Relaxed structures: Fd-3m MgSc2S4(110) on I-42d CuInS2(110)

1 cell of MgSc2S4(110) on 2 of CuInS2(110), with [1-10] along [1-10]; the film is strained by +4.4% and +3.4% in the plane and −2.8% along its normal. The learned potential PET-MAD placed the film on the substrate, for up to three pairs of terminations. DFT then relaxed up to 6 Å on each side of the interface, with the rest of the substrate held and the rest of the film rigid, and the same atoms of each slab alone.

The interface (24 Cu, 24 In, 10 Mg, 88 S and 20 Sc atoms), relaxed in r2SCAN+rVV10:
166
Lattice="4.4591 6.3681 0 -9.0945 6.3681 0 0 0 56" pbc="T T F"
S 1.046 3.769 7.247
S -1.272 10.137 7.247
S -1.075 0.843 7.371
S -3.393 7.211 7.371
Cu -0.854 2.984 8.047
In -5.427 5.997 7.979
In 1.35 5.997 7.979
Cu -3.172 9.352 8.047
Cu -4.719 3.312 9.229
Cu 2.058 3.312 9.229
S -2.435 3.916 9.316
S -4.753 10.284 9.316
In -9.027 6.399 9.396
In -2.251 6.399 9.396
S -6.765 7.344 9.536
S 0.012 7.344 9.536
S -5.639 4.064 11.221
S 1.138 4.064 11.221
In -1.183 3.179 11.331
Cu -5.688 6.367 11.331
Cu 1.089 6.367 11.331
In -3.501 9.547 11.331
S -3.504 7.072 11.456
S 3.273 7.072 11.456
S -6.908 7.072 13.168
S -0.131 7.072 13.168
Cu 0 0 13.28
In -4.547 3.184 13.28
In 2.229 3.184 13.28
Cu -2.318 6.368 13.28
S -2.231 4.072 13.393
S -4.549 10.441 13.393
S -1.072 0.888 15.111
S -3.39 7.256 15.111
Cu -1.159 3.184 15.224
In -5.706 6.368 15.224
In 1.071 6.368 15.224
Cu -3.477 9.552 15.224
S 1.028 3.888 15.337
S -1.29 10.256 15.337
S -2.36 3.888 17.054
S -4.678 10.256 17.054
In 0 0 17.167
Cu -4.547 3.184 17.167
Cu 2.23 3.184 17.167
In -2.318 6.368 17.167
S -6.778 7.256 17.28
S -0.001 7.257 17.28
S -5.619 4.072 18.998
S 1.157 4.073 18.998
In -1.159 3.184 19.111
Cu -5.706 6.368 19.111
Cu 1.071 6.368 19.111
In -3.477 9.552 19.111
S -3.519 7.072 19.224
S 3.257 7.072 19.224
S -6.908 7.072 20.942
S -0.131 7.072 20.942
Cu 0 0 21.054
In -4.547 3.184 21.054
In 2.23 3.184 21.054
Cu -2.318 6.368 21.054
S -2.231 4.072 21.167
S -4.549 10.441 21.167
S -1.072 0.888 22.885
S -3.39 7.256 22.885
Cu -1.159 3.184 22.998
In -5.706 6.368 22.998
In 1.071 6.368 22.998
Cu -3.477 9.552 22.998
S 1.028 3.888 23.111
S -1.29 10.256 23.111
S -2.393 3.901 24.8
In -2.323 6.382 24.949
Cu -6.815 9.603 24.936
S -4.613 10.232 24.884
In -4.627 12.713 24.929
S -6.78 7.297 25.011
S -0.017 7.269 25.049
Cu -0.111 9.551 24.961
S 1.129 4.219 26.675
Cu -5.61 6.301 26.73
In -1.121 3.171 26.8
S -5.574 4.044 26.837
S 3.136 7.064 26.916
In -3.447 9.566 27.011
Cu 0.823 6.521 27.078
S -3.484 7.071 27.052
Cu -1.807 6.269 28.322
Cu -4.482 12.454 28.283
S -6.948 7.065 28.418
In 2.068 3.183 28.672
In -4.24 3.233 28.825
S -1.93 4.085 28.914
S 0.024 7.197 29.073
S -4.694 10.382 29.054
S -4.73 5.139 30.665
Sc -6.71 6.782 30.82
S 1.266 2.945 30.992
Mg -1.021 3.023 32.2
S -1.107 5.438 32.205
Mg -5.779 10.376 32.222
S 1.055 8.559 32.343
S -3.317 11.476 32.342
Sc -3.319 6.354 32.547
S -5.259 7.979 32.477
Sc -0.987 9.961 32.551
Sc 0.142 6.763 33.912
S -2.121 8.184 33.947
S 2.246 5.192 34.115
S 0.197 1.867 34.158
Sc -6.814 6.715 34.214
S -4.626 5.142 34.282
Sc 1.186 3.55 35.902
S -0.847 5.154 35.871
Sc 3.418 6.716 35.916
S 1.245 8.104 35.929
S -5.795 8.306 35.941
Mg -3.395 9.094 35.9
Mg -3.137 4.207 36.048
S -3.464 11.624 35.956
S 0.211 1.853 37.657
S 2.22 5.186 37.653
Sc -6.719 6.7 37.74
Sc 0.056 6.698 37.737
S -4.558 5.186 37.823
S -2.104 8.22 37.82
Mg -1.079 2.745 39.566
S -1.114 5.268 39.566
Sc -3.331 6.705 39.566
S -5.553 8.137 39.566
S 0.99 8.289 39.565
Sc -1.1 9.883 39.566
Mg -5.587 10.659 39.567
S -3.193 11.479 39.566
S -4.557 5.186 41.307
S -2.106 8.221 41.311
Sc -6.72 6.698 41.391
Sc 0.057 6.7 41.395
S 0.213 1.852 41.475
S 2.219 5.186 41.478
Sc 1.218 3.515 43.221
Mg -3.27 4.291 43.222
S -0.875 5.111 43.22
Sc 3.446 6.705 43.221
S 1.224 8.137 43.221
S -5.787 8.289 43.22
Mg -3.397 9.113 43.221
S -3.432 11.636 43.22
S 0.199 1.855 44.964
S -4.631 5.239 44.984
S 2.191 5.212 44.974
Sc -6.811 6.759 44.973
Sc 0.013 6.731 45.208
S -2.163 8.253 45.283
Mg -5.365 10.495 46.392
Sc -3.354 6.445 46.741
Sc -0.869 9.992 46.74
S -1.23 5.236 46.845
S -5.465 8.133 46.812
S 0.992 8.406 46.849
S -3.178 11.397 46.813
Mg -1.057 2.732 47.087
Sc -6.838 6.781 48.383
S -4.717 5.296 48.551
S 0.381 1.73 48.772

The strained slab of Fd-3m MgSc2S4(110) alone (10 Mg, 40 S and 20 Sc atoms), relaxed in r2SCAN+rVV10:
70
Lattice="4.4591 6.3681 0 -9.0945 6.3681 0 0 0 32" pbc="T T F"
S 0.782 2.259 6.93
S -4.572 5.342 6.92
Sc -6.625 6.782 7.219
Mg -1.201 2.701 8.381
S 0.931 8.362 8.479
S -1.17 5.19 8.619
Sc -0.892 10.062 8.722
S -3.086 11.483 8.684
Mg 1.852 3.313 8.833
Sc -3.301 6.433 8.803
S -5.36 8.101 8.843
Sc 0.076 6.706 10.199
S -2.081 8.248 10.174
S 2.198 5.158 10.417
S 0.268 1.911 10.455
Sc -6.716 6.637 10.544
S -4.519 5.151 10.552
S -0.855 5.152 12.231
Sc 3.429 6.703 12.208
S 1.259 8.085 12.189
Mg -3.376 9.08 12.154
Sc 1.189 3.571 12.266
S -5.777 8.307 12.279
S -3.466 11.618 12.283
Mg -3.129 4.192 12.361
S 0.22 1.863 13.965
S 2.228 5.197 13.961
Sc -6.711 6.711 14.049
Sc 0.065 6.709 14.045
S -4.55 5.197 14.132
S -2.096 8.23 14.129
Mg -1.071 2.756 15.874
S -1.106 5.279 15.874
Sc -3.322 6.716 15.875
S -5.544 8.148 15.874
S 0.998 8.3 15.874
Sc -1.091 9.894 15.875
Mg -5.579 10.67 15.876
S -3.184 11.49 15.874
S -4.549 5.197 17.616
S -2.098 8.231 17.62
Sc -6.712 6.709 17.7
Sc 0.066 6.711 17.703
S 0.222 1.862 17.784
S 2.227 5.197 17.786
Sc 1.226 3.526 19.529
Mg -3.261 4.302 19.53
S -0.867 5.122 19.529
Sc 3.455 6.716 19.53
S 1.232 8.148 19.529
S -5.778 8.3 19.528
Mg -3.389 9.124 19.529
S -3.424 11.647 19.529
S 0.208 1.866 21.272
S 2.199 5.222 21.283
S -4.622 5.25 21.293
Sc -6.802 6.77 21.281
Sc 0.022 6.741 21.517
S -2.154 8.264 21.591
Mg -5.356 10.505 22.7
Sc -3.345 6.456 23.049
Sc -0.86 10.002 23.048
S -5.457 8.144 23.121
S -3.17 11.408 23.122
S -1.221 5.247 23.153
S 1 8.416 23.157
Mg -1.048 2.743 23.396
Sc -6.829 6.792 24.692
S -4.708 5.307 24.86
S 0.39 1.74 25.08
